Relaxed structures: Pmn21 Te2SO7(110) on P63/mmc SrAgP(10-12)

1 cell of Te2SO7(110) on 1 of SrAgP(10-12), with [001] along [1-210]; the film is strained by +0.0% and −4.4% in the plane and +0.8% along its normal. The learned potential PET-MAD placed the film on the substrate, for up to three pairs of terminations. DFT then relaxed up to 6 Å on each side of the interface, with the rest of the substrate held and the rest of the film rigid, and the same atoms of each slab alone.

The interface (16 Ag, 56 O, 16 P, 8 S, 16 Sr and 16 Te atoms), relaxed in r2SCAN+rVV10:
128
Lattice="4.394 0 0 0 11.2251 0 0 0 57.6" pbc="T T F"
Ag 2.199 1.333 7.065
P 0.003 6.691 7.088
Sr 2.199 4.588 7.235
Sr 4.393 9.913 7.479
P 0.003 1.975 7.714
Ag 2.2 7.655 7.718
Ag 0.002 3.762 9.583
P 2.199 9.411 9.666
Sr 0 6.971 10.136
Sr 2.196 1.386 10.201
P 2.198 4.546 10.613
Ag 0.003 10.215 10.643
P 0 0.702 12.47
Ag 2.197 6.314 12.47
Sr 0 3.938 12.936
Sr 2.197 9.55 12.936
Ag 2.197 1.562 13.402
P 0 7.174 13.402
P 2.197 3.282 15.267
Ag 0 8.894 15.267
Sr 0 0.905 15.733
Sr 2.197 6.518 15.733
Ag 0 4.142 16.199
P 2.197 9.754 16.199
Ag 2.197 0.249 18.064
P 0 5.861 18.064
Sr 2.197 3.485 18.53
Sr 0 9.098 18.53
P 0 1.109 18.996
Ag 2.197 6.721 18.996
Ag 0 2.829 20.861
P 2.197 8.441 20.861
Sr 2.197 0.453 21.327
Sr 0 6.065 21.327
P 2.197 3.689 21.794
Ag 0 9.302 21.794
Ag 2.206 5.316 23.718
P 0.015 11.003 23.66
Sr 2.225 8.589 23.941
Sr 0.015 2.87 24.143
P 0.008 6.209 24.639
Ag 2.207 0.471 24.835
Ag 0.076 8.151 26.281
P 2.236 2.353 26.543
P 2.271 8.907 26.943
Sr 2.31 5.479 27.029
Ag 0.058 2.906 27.293
O 2.09 10.173 28.03
Sr 4.293 0.024 28.35
O 0.297 6.005 28.484
O 3.241 4.347 29.305
Te 2.564 8.517 29.404
S 4.165 5.441 29.751
O 3.759 1.686 30.411
O 3.367 6.471 30.48
O 0.872 10.724 30.508
O 0.803 4.938 30.645
Te 2.169 2.61 30.715
O 3.167 9.407 31.989
Te 0.207 0.173 32.066
O 2.886 3.779 32.115
O 1.226 7.983 32.118
O 1.698 1.459 32.181
Te 2.469 5.5 32.852
S 2.081 8.891 32.852
O 1.282 10.137 33.327
O 4.228 5.571 33.572
O 2.605 8.272 34.077
O 0.444 2.189 34.554
O 2.003 4.708 34.612
O 3.517 0.239 35.018
Te 0.286 4.767 35.416
S 4.338 1.326 35.621
O 0.711 6.57 36.036
Te 2.457 9.86 36.233
O 4.19 9.067 36.332
O 1.018 0.715 36.42
O 3.517 2.171 36.544
O 1.316 4.036 37.291
O 3.21 5.488 37.408
O 1.997 8.365 37.501
Te 0.263 7.574 37.595
O 2.9 10.867 37.79
S 2.139 4.878 38.212
Te 2.48 1.447 38.409
O 1.32 5.97 38.81
O 4.194 1.502 39.218
O 2.633 4.018 39.285
O 0.444 9.131 40.046
O 2.003 0.425 40.103
O 3.517 7.182 40.51
Te 0.286 0.484 40.907
S 4.338 8.268 41.113
O 0.711 2.288 41.528
Te 2.457 5.577 41.725
O 4.19 4.785 41.824
O 1.018 7.658 41.912
O 3.517 9.113 42.036
O 1.316 10.978 42.782
O 3.21 1.205 42.9
O 1.997 4.082 42.993
Te 0.263 3.292 43.087
O 2.9 6.584 43.282
S 2.139 0.595 43.704
Te 2.48 8.389 43.901
O 1.32 1.687 44.301
O 4.194 8.444 44.71
O 2.633 10.96 44.776
O 0.386 4.773 45.637
O 2.012 7.4 45.625
O 3.502 2.799 46.127
Te 0.279 7.432 46.426
S 4.334 3.888 46.706
O 0.774 9.184 47.124
O 4.076 0.292 47.373
Te 2.393 1.215 47.386
O 1.003 3.317 47.522
O 3.478 4.753 47.634
O 1.314 6.627 48.249
O 3.167 8.142 48.335
Te 0.198 10.104 48.71
O 1.877 11.027 48.754
O 2.997 2.176 48.925
S 2.16 7.442 49.18
Te 2.834 4.066 49.552
O 1.345 8.487 49.854
O 2.78 6.57 50.15
O 0.005 3.966 50.413

The strained slab of Pmn21 Te2SO7(110) alone (56 O, 8 S and 16 Te atoms), relaxed in r2SCAN+rVV10:
80
Lattice="4.394 0 0 0 11.2251 0 0 0 34.56" pbc="T T F"
O 2.257 9.132 6.525
O 0.674 6.53 6.806
O 3.619 4.604 7.099
Te 0.708 9.039 7.394
S 0.053 5.645 7.769
O 0.864 10.916 8.028
O 4.186 2.084 8.22
Te 2.497 2.977 8.246
O 1.061 4.93 8.606
O 3.599 6.454 8.702
O 1.367 8.343 9.291
O 3.296 9.774 9.408
Te 0.301 0.661 9.563
O 1.99 1.558 9.562
O 3.039 3.896 9.835
S 2.232 9.199 10.226
Te 2.564 5.643 10.532
O 1.394 10.284 10.805
O 4.292 5.683 11.327
O 2.697 8.322 11.288
O 0.531 2.124 12.178
O 2.091 4.643 12.236
O 3.604 0.174 12.642
Te 0.374 4.702 13.04
S 0.032 1.261 13.245
O 0.798 6.505 13.66
Te 2.545 9.795 13.857
O 1.105 0.65 14.044
O 4.278 9.002 13.956
O 3.605 2.106 14.168
O 1.404 3.971 14.914
O 3.298 5.423 15.032
O 2.085 8.3 15.125
Te 0.35 7.509 15.219
O 2.987 10.802 15.414
S 2.227 4.813 15.836
Te 2.568 1.382 16.033
O 1.408 5.904 16.433
O 4.281 1.437 16.842
O 2.721 3.953 16.909
O 2.091 0.36 17.727
O 0.531 9.066 17.669
O 3.604 7.117 18.133
Te 0.374 0.419 18.531
S 0.032 8.203 18.736
O 0.798 2.223 19.152
Te 2.545 5.512 19.349
O 4.278 4.72 19.447
O 1.105 7.593 19.535
O 3.605 9.048 19.659
O 1.404 10.913 20.406
O 3.298 1.14 20.524
O 2.085 4.017 20.616
Te 0.35 3.227 20.71
O 2.987 6.519 20.905
S 2.227 0.53 21.327
Te 2.568 8.325 21.524
O 1.408 1.622 21.925
O 4.281 8.379 22.333
O 2.721 10.895 22.4
O 2.099 7.335 23.248
O 0.474 4.708 23.261
O 3.59 2.734 23.751
Te 0.366 7.367 24.05
S 0.027 3.823 24.329
O 0.862 9.119 24.747
O 4.164 0.227 24.996
Te 2.481 1.15 25.01
O 1.091 3.252 25.145
O 3.566 4.689 25.258
O 1.402 6.562 25.873
O 3.255 8.077 25.958
Te 0.286 10.04 26.334
O 1.964 10.962 26.378
O 3.085 2.111 26.548
S 2.247 7.377 26.803
Te 2.921 4.001 27.176
O 1.433 8.422 27.478
O 2.868 6.505 27.773
O 0.093 3.901 28.036
